Relaxed surfaces of Cu3Pt6H (Pmmn)

Miller indices refer to the conventional cell with roughly a = 8.2 Å, b = 8.2 Å, c = 3.8 Å. A slab's termination, or an adsorbate's site, needn't be the most stable one. Unless it was free, the lattice is the bulk crystal's, which may come from another functional.

A (301) slab (24 Cu, 8 H and 48 Pt atoms), relaxed in r2SCAN:
80
Lattice="8.1881 0 0 0 14.2719 0 0 0 22.1242" pbc="T T F"
H 2.047 0.536 6.905
H 6.141 5.85 6.885
Pt 2.047 2.033 7.625
Pt 2.047 11.473 7.586
Pt 4.796 2.045 7.73
Pt 7.486 2.045 7.73
Pt 6.141 4.391 7.654
Cu 2.047 6.771 7.743
Pt 0.67 9.137 7.684
Pt 3.424 9.137 7.684
Pt 6.141 9.182 7.736
Pt 4.776 11.501 7.738
Pt 7.506 11.501 7.738
Cu 6.141 13.893 7.747
Pt 0.705 4.372 7.753
Pt 3.389 4.372 7.753
Cu 4.775 6.795 7.765
Cu 7.507 6.795 7.765
Cu 0.674 13.877 7.765
Cu 3.42 13.877 7.765
H 2.047 11.54 9.258
Pt 6.141 1.125 9.94
Pt 0.695 1.253 9.938
Pt 3.399 1.253 9.938
Pt 0.682 5.93 9.903
Pt 3.412 5.93 9.903
Pt 6.141 5.889 9.939
Pt 2.047 8.364 9.879
Pt 4.768 13.04 9.891
Pt 7.514 13.04 9.891
Cu 2.047 3.592 9.981
Cu 4.691 3.63 9.957
Cu 7.591 3.63 9.957
Pt 4.788 8.342 9.957
Pt 7.494 8.342 9.957
Cu 0.593 10.676 10.005
Cu 3.501 10.676 10.005
Cu 6.141 10.696 9.982
Pt 2.047 13.114 9.975
H 6.141 2.772 10.498
H 2.047 8.358 11.626
Cu 2.047 0.434 12.142
Cu 4.687 0.454 12.119
Cu 7.595 0.454 12.119
Cu 6.141 7.538 12.144
Pt 6.141 12.288 12.149
Pt 0.694 2.788 12.167
Pt 3.4 2.788 12.167
Pt 6.141 2.766 12.245
Pt 2.047 5.241 12.185
Pt 4.776 5.2 12.221
Pt 7.506 5.2 12.221
Cu 0.597 7.5 12.167
Cu 3.497 7.5 12.167
Pt 4.789 9.878 12.186
Pt 7.493 9.878 12.186
Pt 2.047 10.005 12.185
Pt 0.674 12.361 12.233
Pt 3.42 12.361 12.233
H 6.141 13.862 12.867
Pt 2.047 1.948 14.388
Pt 4.764 1.993 14.44
Pt 7.518 1.993 14.44
Cu 0.681 4.335 14.359
Cu 3.413 4.335 14.359
Cu 6.141 4.359 14.381
Pt 4.799 6.759 14.371
Pt 7.483 6.759 14.371
Pt 0.702 9.085 14.394
Pt 3.392 9.085 14.394
Cu 2.047 11.509 14.378
Cu 4.768 11.524 14.359
Cu 7.514 11.524 14.359
Pt 0.682 13.901 14.387
Pt 3.412 13.901 14.387
Pt 2.047 6.739 14.47
Pt 6.141 9.097 14.499
Pt 6.141 13.929 14.539
H 2.047 5.28 15.24
H 6.141 10.595 15.219

A (301) slab with O added as an adsorbate (24 Cu, 8 H, 1 O and 48 Pt atoms), relaxed in r2SCAN with the first 40 atoms held:
81
Lattice="8.1881 0 0 0 14.2719 0 0 0 22.1242" pbc="T T F"
H 6.141 5.85 5.635
H 2.047 0.536 5.655
Pt 2.047 11.473 6.336
Pt 2.047 2.033 6.375
Pt 6.141 4.391 6.404
Pt 0.67 9.137 6.434
Pt 3.424 9.137 6.434
Pt 4.796 2.045 6.48
Pt 7.486 2.045 6.48
Pt 0.705 4.372 6.503
Pt 3.389 4.372 6.503
Cu 2.047 6.771 6.493
Cu 4.775 6.795 6.515
Cu 7.507 6.795 6.515
Pt 6.141 9.182 6.486
Pt 4.776 11.501 6.488
Pt 7.506 11.501 6.488
Cu 0.674 13.877 6.515
Cu 3.42 13.877 6.515
Cu 6.141 13.893 6.497
H 2.047 11.54 8.008
Pt 2.047 8.364 8.629
Pt 4.768 13.04 8.641
Pt 7.514 13.04 8.641
Pt 6.141 1.125 8.69
Pt 0.695 1.253 8.688
Pt 3.399 1.253 8.688
Cu 2.047 3.592 8.731
Cu 4.691 3.63 8.707
Cu 7.591 3.63 8.707
Pt 0.682 5.93 8.653
Pt 3.412 5.93 8.653
Pt 6.141 5.889 8.689
Pt 4.788 8.342 8.707
Pt 7.494 8.342 8.707
Cu 6.141 10.696 8.732
Pt 2.047 13.114 8.725
Cu 0.593 10.676 8.755
Cu 3.501 10.676 8.755
H 6.141 2.772 9.248
H 2.05 8.344 10.379
Cu 2.039 0.432 10.916
Cu 4.685 0.452 10.865
Cu 7.607 0.458 10.879
Pt 0.684 2.786 10.899
Pt 2.045 5.24 10.933
Cu 0.595 7.497 10.913
Cu 3.499 7.502 10.913
Cu 6.139 7.539 10.888
Pt 4.79 9.877 10.933
Pt 7.496 9.874 10.931
Pt 2.045 9.995 10.924
Pt 6.147 12.291 10.901
Pt 3.38 2.772 10.957
Pt 6.141 2.758 11.027
Pt 4.769 5.198 10.959
Pt 7.498 5.204 10.96
Pt 0.673 12.359 10.99
Pt 3.418 12.355 10.973
H 6.173 13.885 11.59
Cu 0.676 4.4 13.075
Cu 3.424 4.376 13.113
Cu 6.126 4.402 13.127
Pt 4.8 6.772 13.114
Pt 7.483 6.774 13.114
Pt 0.705 9.092 13.145
Pt 3.395 9.102 13.148
Cu 2.049 11.488 13.12
Cu 4.768 11.515 13.105
Cu 7.513 11.504 13.106
Pt 3.434 13.883 13.119
Pt 2.094 2.041 13.197
Pt 4.765 2.013 13.196
Pt 2.05 6.763 13.212
Pt 0.687 13.797 13.184
Pt 7.458 2.076 13.25
Pt 6.143 9.104 13.25
Pt 6.117 13.909 13.263
H 2.086 5.314 13.991
H 6.161 10.608 13.965
O 0.703 1.195 14.38

A (301) slab with O added as an adsorbate (24 Cu, 8 H, 1 O and 48 Pt atoms), relaxed in r2SCAN with the first 40 atoms held:
81
Lattice="8.1881 0 0 0 14.2719 0 0 0 22.1242" pbc="T T F"
H 6.141 5.85 5.635
H 2.047 0.536 5.655
Pt 2.047 11.473 6.336
Pt 2.047 2.033 6.375
Pt 6.141 4.391 6.404
Pt 0.67 9.137 6.434
Pt 3.424 9.137 6.434
Pt 4.796 2.045 6.48
Pt 7.486 2.045 6.48
Pt 0.705 4.372 6.503
Pt 3.389 4.372 6.503
Cu 2.047 6.771 6.493
Cu 4.775 6.795 6.515
Cu 7.507 6.795 6.515
Pt 6.141 9.182 6.486
Pt 4.776 11.501 6.488
Pt 7.506 11.501 6.488
Cu 0.674 13.877 6.515
Cu 3.42 13.877 6.515
Cu 6.141 13.893 6.497
H 2.047 11.54 8.008
Pt 2.047 8.364 8.629
Pt 4.768 13.04 8.641
Pt 7.514 13.04 8.641
Pt 6.141 1.125 8.69
Pt 0.695 1.253 8.688
Pt 3.399 1.253 8.688
Cu 2.047 3.592 8.731
Cu 4.691 3.63 8.707
Cu 7.591 3.63 8.707
Pt 0.682 5.93 8.653
Pt 3.412 5.93 8.653
Pt 6.141 5.889 8.689
Pt 4.788 8.342 8.707
Pt 7.494 8.342 8.707
Cu 6.141 10.696 8.732
Pt 2.047 13.114 8.725
Cu 0.593 10.676 8.755
Cu 3.501 10.676 8.755
H 6.141 2.772 9.248
H 2.029 8.363 10.379
Cu 2.047 0.455 10.914
Cu 4.687 0.458 10.857
Cu 7.595 0.458 10.856
Pt 0.703 2.787 10.941
Pt 3.389 2.788 10.942
Pt 2.044 5.219 10.944
Cu 0.581 7.504 10.924
Cu 3.497 7.511 10.888
Cu 6.143 7.551 10.884
Pt 4.789 9.889 10.923
Pt 7.488 9.886 10.926
Pt 2.046 10.003 10.919
Pt 6.141 12.302 10.896
Pt 6.139 2.778 10.991
Pt 4.776 5.207 10.978
Pt 7.5 5.21 10.98
Pt 0.672 12.367 10.979
Pt 3.421 12.369 10.976
H 6.142 13.868 11.622
Cu 0.633 4.404 13.12
Cu 6.129 4.36 13.114
Cu 3.459 4.461 13.122
Pt 4.788 6.841 13.081
Pt 2.082 6.861 13.111
Cu 2.047 11.525 13.135
Cu 4.772 11.528 13.115
Cu 7.51 11.525 13.118
Pt 0.694 13.876 13.13
Pt 3.403 13.871 13.131
Pt 4.79 1.937 13.163
Pt 7.496 1.938 13.161
Pt 7.449 6.815 13.157
Pt 0.691 9.194 13.153
Pt 3.397 9.179 13.156
Pt 2.052 1.844 13.332
Pt 6.134 9.161 13.261
Pt 6.144 13.865 13.297
H 0.691 6.226 13.964
H 6.151 10.632 14.027
O 2.072 3.635 14.128

A (301) slab with O added as an adsorbate (24 Cu, 8 H, 1 O and 48 Pt atoms), relaxed in r2SCAN with the first 40 atoms held:
81
Lattice="8.1881 0 0 0 14.2719 0 0 0 22.1242" pbc="T T F"
H 6.141 5.85 5.635
H 2.047 0.536 5.655
Pt 2.047 11.473 6.336
Pt 2.047 2.033 6.375
Pt 6.141 4.391 6.404
Pt 0.67 9.137 6.434
Pt 3.424 9.137 6.434
Pt 4.796 2.045 6.48
Pt 7.486 2.045 6.48
Pt 0.705 4.372 6.503
Pt 3.389 4.372 6.503
Cu 2.047 6.771 6.493
Cu 4.775 6.795 6.515
Cu 7.507 6.795 6.515
Pt 6.141 9.182 6.486
Pt 4.776 11.501 6.488
Pt 7.506 11.501 6.488
Cu 0.674 13.877 6.515
Cu 3.42 13.877 6.515
Cu 6.141 13.893 6.497
H 2.047 11.54 8.008
Pt 2.047 8.364 8.629
Pt 4.768 13.04 8.641
Pt 7.514 13.04 8.641
Pt 6.141 1.125 8.69
Pt 0.695 1.253 8.688
Pt 3.399 1.253 8.688
Cu 2.047 3.592 8.731
Cu 4.691 3.63 8.707
Cu 7.591 3.63 8.707
Pt 0.682 5.93 8.653
Pt 3.412 5.93 8.653
Pt 6.141 5.889 8.689
Pt 4.788 8.342 8.707
Pt 7.494 8.342 8.707
Cu 6.141 10.696 8.732
Pt 2.047 13.114 8.725
Cu 0.593 10.676 8.755
Cu 3.501 10.676 8.755
H 6.141 2.772 9.248
H 2.047 8.339 10.383
Cu 2.047 0.431 10.891
Cu 4.686 0.453 10.862
Cu 7.596 0.453 10.862
Pt 0.697 2.786 10.911
Pt 3.397 2.786 10.911
Cu 0.594 7.496 10.925
Cu 3.5 7.496 10.925
Cu 6.141 7.537 10.893
Pt 2.047 9.997 10.902
Pt 6.141 12.276 10.901
Pt 6.141 2.76 10.992
Pt 2.047 5.25 10.971
Pt 4.772 5.198 10.963
Pt 7.51 5.198 10.963
Pt 4.775 9.865 10.966
Pt 7.507 9.865 10.966
Pt 0.67 12.358 10.972
Pt 3.424 12.358 10.972
H 6.141 13.874 11.599
Pt 2.047 1.954 13.143
Cu 0.664 4.303 13.103
Cu 3.43 4.303 13.103
Cu 6.141 4.345 13.124
Pt 4.822 6.735 13.112
Pt 7.46 6.735 13.112
Cu 4.776 11.549 13.111
Cu 7.506 11.549 13.111
Cu 2.047 11.558 13.092
Pt 0.683 13.912 13.126
Pt 3.411 13.912 13.126
Pt 4.768 1.988 13.19
Pt 7.514 1.988 13.19
Pt 6.141 9.117 13.248
Pt 0.656 9.152 13.183
Pt 3.438 9.152 13.183
Pt 2.047 6.642 13.251
Pt 6.141 13.923 13.272
H 6.141 10.602 13.986
H 2.047 5.226 14.052
O 2.047 8.37 14.428

A (301) slab with O added as an adsorbate (24 Cu, 8 H, 1 O and 48 Pt atoms), relaxed in r2SCAN with the first 40 atoms held:
81
Lattice="8.1881 0 0 0 14.2719 0 0 0 22.1242" pbc="T T F"
H 6.141 5.85 5.635
H 2.047 0.536 5.655
Pt 2.047 11.473 6.336
Pt 2.047 2.033 6.375
Pt 6.141 4.391 6.404
Pt 0.67 9.137 6.434
Pt 3.424 9.137 6.434
Pt 4.796 2.045 6.48
Pt 7.486 2.045 6.48
Pt 0.705 4.372 6.503
Pt 3.389 4.372 6.503
Cu 2.047 6.771 6.493
Cu 4.775 6.795 6.515
Cu 7.507 6.795 6.515
Pt 6.141 9.182 6.486
Pt 4.776 11.501 6.488
Pt 7.506 11.501 6.488
Cu 0.674 13.877 6.515
Cu 3.42 13.877 6.515
Cu 6.141 13.893 6.497
H 2.047 11.54 8.008
Pt 2.047 8.364 8.629
Pt 4.768 13.04 8.641
Pt 7.514 13.04 8.641
Pt 6.141 1.125 8.69
Pt 0.695 1.253 8.688
Pt 3.399 1.253 8.688
Cu 2.047 3.592 8.731
Cu 4.691 3.63 8.707
Cu 7.591 3.63 8.707
Pt 0.682 5.93 8.653
Pt 3.412 5.93 8.653
Pt 6.141 5.889 8.689
Pt 4.788 8.342 8.707
Pt 7.494 8.342 8.707
Cu 6.141 10.696 8.732
Pt 2.047 13.114 8.725
Cu 0.593 10.676 8.755
Cu 3.501 10.676 8.755
H 6.141 2.772 9.248
H 2.047 8.353 10.375
Cu 2.047 0.448 10.882
Cu 4.679 0.456 10.858
Cu 7.603 0.456 10.859
Pt 0.696 2.789 10.911
Pt 3.398 2.789 10.911
Pt 2.047 5.24 10.934
Cu 0.594 7.489 10.909
Cu 3.501 7.489 10.909
Cu 6.141 7.531 10.901
Pt 2.047 9.997 10.94
Pt 6.141 12.256 10.907
Pt 6.141 2.752 10.991
Pt 4.777 5.192 10.954
Pt 7.505 5.192 10.954
Pt 4.793 9.872 10.974
Pt 7.489 9.872 10.974
Pt 0.679 12.363 10.968
Pt 3.415 12.363 10.968
H 6.14 13.856 11.539
Cu 0.668 4.334 13.118
Cu 3.425 4.334 13.119
Cu 6.142 4.346 13.14
Pt 4.789 6.679 13.128
Pt 7.492 6.679 13.127
Pt 0.706 9.016 13.127
Pt 3.388 9.016 13.128
Cu 2.047 11.51 13.106
Cu 4.646 11.634 13.106
Cu 7.637 11.634 13.105
Pt 0.701 13.969 13.105
Pt 3.394 13.97 13.105
Pt 2.047 2.012 13.16
Pt 4.76 2.036 13.2
Pt 7.522 2.035 13.2
Pt 2.046 6.672 13.247
Pt 6.141 14.011 13.213
Pt 6.14 8.901 13.306
H 2.05 5.24 14.037
O 6.142 10.846 14.19
H 6.142 10.786 15.152

A (301) slab with OH added as an adsorbate (24 Cu, 9 H, 1 O and 48 Pt atoms), relaxed in r2SCAN with the first 40 atoms held:
82
Lattice="8.1881 0 0 0 14.2719 0 0 0 22.1242" pbc="T T F"
H 6.141 5.85 5.635
H 2.047 0.536 5.655
Pt 2.047 11.473 6.336
Pt 2.047 2.033 6.375
Pt 6.141 4.391 6.404
Pt 0.67 9.137 6.434
Pt 3.424 9.137 6.434
Pt 4.796 2.045 6.48
Pt 7.486 2.045 6.48
Pt 0.705 4.372 6.503
Pt 3.389 4.372 6.503
Cu 2.047 6.771 6.493
Cu 4.775 6.795 6.515
Cu 7.507 6.795 6.515
Pt 6.141 9.182 6.486
Pt 4.776 11.501 6.488
Pt 7.506 11.501 6.488
Cu 0.674 13.877 6.515
Cu 3.42 13.877 6.515
Cu 6.141 13.893 6.497
H 2.047 11.54 8.008
Pt 2.047 8.364 8.629
Pt 4.768 13.04 8.641
Pt 7.514 13.04 8.641
Pt 6.141 1.125 8.69
Pt 0.695 1.253 8.688
Pt 3.399 1.253 8.688
Cu 2.047 3.592 8.731
Cu 4.691 3.63 8.707
Cu 7.591 3.63 8.707
Pt 0.682 5.93 8.653
Pt 3.412 5.93 8.653
Pt 6.141 5.889 8.689
Pt 4.788 8.342 8.707
Pt 7.494 8.342 8.707
Cu 6.141 10.696 8.732
Pt 2.047 13.114 8.725
Cu 0.593 10.676 8.755
Cu 3.501 10.676 8.755
H 6.141 2.772 9.248
H 2.033 8.358 10.378
Cu 2.044 0.433 10.885
Cu 4.682 0.475 10.886
Cu 7.595 0.454 10.859
Pt 0.686 2.784 10.912
Pt 3.403 2.79 10.94
Pt 2.044 5.221 10.95
Cu 0.597 7.505 10.924
Cu 3.486 7.506 10.883
Cu 6.158 7.55 10.876
Pt 4.79 9.879 10.926
Pt 7.496 9.882 10.928
Pt 2.045 10.002 10.917
Pt 6.143 12.289 10.895
Pt 6.113 2.765 11.032
Pt 4.778 5.195 10.974
Pt 7.507 5.209 10.962
Pt 0.674 12.359 10.964
Pt 3.421 12.361 10.967
H 6.142 13.868 11.571
Pt 4.797 6.883 13.042
Pt 2.037 1.915 13.126
Cu 0.691 4.305 13.082
Cu 3.288 4.471 13.092
Cu 6.28 4.486 13.115
Pt 2.088 6.842 13.139
Cu 2.048 11.523 13.132
Cu 4.765 11.535 13.115
Cu 7.535 11.532 13.129
Pt 0.692 13.846 13.146
Pt 3.403 13.855 13.125
Pt 7.533 1.928 13.163
Pt 7.486 6.842 13.15
Pt 0.704 9.197 13.169
Pt 3.392 9.183 13.156
Pt 6.144 9.18 13.26
Pt 6.161 13.86 13.263
Pt 4.745 1.812 13.358
H 0.709 6.103 13.921
H 6.18 10.648 14.027
O 4.79 3.764 14.236
H 4.79 3.714 15.198

A (301) slab (24 Cu, 8 H and 48 Pt atoms), relaxed in r2SCAN with the first 40 atoms held:
80
Lattice="8.1881 0 0 0 14.2719 0 0 0 22.1242" pbc="T T F"
H 6.141 5.85 5.635
H 2.047 0.536 5.655
Pt 2.047 11.473 6.336
Pt 2.047 2.033 6.375
Pt 6.141 4.391 6.404
Pt 0.67 9.137 6.434
Pt 3.424 9.137 6.434
Pt 4.796 2.045 6.48
Pt 7.486 2.045 6.48
Pt 0.705 4.372 6.503
Pt 3.389 4.372 6.503
Cu 2.047 6.771 6.493
Cu 4.775 6.795 6.515
Cu 7.507 6.795 6.515
Pt 6.141 9.182 6.486
Pt 4.776 11.501 6.488
Pt 7.506 11.501 6.488
Cu 0.674 13.877 6.515
Cu 3.42 13.877 6.515
Cu 6.141 13.893 6.497
H 2.047 11.54 8.008
Pt 2.047 8.364 8.629
Pt 4.768 13.04 8.641
Pt 7.514 13.04 8.641
Pt 6.141 1.125 8.69
Pt 0.695 1.253 8.688
Pt 3.399 1.253 8.688
Cu 2.047 3.592 8.731
Cu 4.691 3.63 8.707
Cu 7.591 3.63 8.707
Pt 0.682 5.93 8.653
Pt 3.412 5.93 8.653
Pt 6.141 5.889 8.689
Pt 4.788 8.342 8.707
Pt 7.494 8.342 8.707
Cu 6.141 10.696 8.732
Pt 2.047 13.114 8.725
Cu 0.593 10.676 8.755
Cu 3.501 10.676 8.755
H 6.141 2.772 9.248
H 2.031 8.357 10.376
Cu 2.047 0.437 10.894
Cu 4.687 0.459 10.868
Cu 7.594 0.458 10.867
Pt 0.691 2.786 10.914
Pt 3.4 2.786 10.912
Cu 0.592 7.5 10.94
Cu 3.49 7.505 10.906
Cu 6.144 7.548 10.898
Pt 4.786 9.884 10.93
Pt 7.491 9.882 10.932
Pt 2.045 10.002 10.929
Pt 6.142 12.296 10.901
Pt 6.14 2.766 10.994
Pt 2.045 5.224 10.95
Pt 4.778 5.21 10.96
Pt 7.501 5.215 10.966
Pt 0.674 12.366 10.984
Pt 3.42 12.366 10.983
H 6.139 13.871 11.611
Pt 2.049 1.98 13.147
Cu 0.69 4.317 13.096
Cu 3.418 4.354 13.086
Cu 6.127 4.363 13.122
Pt 4.786 6.774 13.104
Pt 3.39 9.12 13.147
Cu 2.048 11.526 13.127
Cu 4.77 11.54 13.109
Cu 7.513 11.537 13.114
Pt 0.685 13.921 13.131
Pt 3.405 13.918 13.132
Pt 4.766 2.003 13.193
Pt 7.512 2.001 13.193
Pt 2.092 6.766 13.162
Pt 7.462 6.759 13.175
Pt 0.697 9.144 13.151
Pt 6.135 9.115 13.241
Pt 6.139 13.936 13.282
H 0.703 6.04 13.943
H 6.148 10.62 13.966
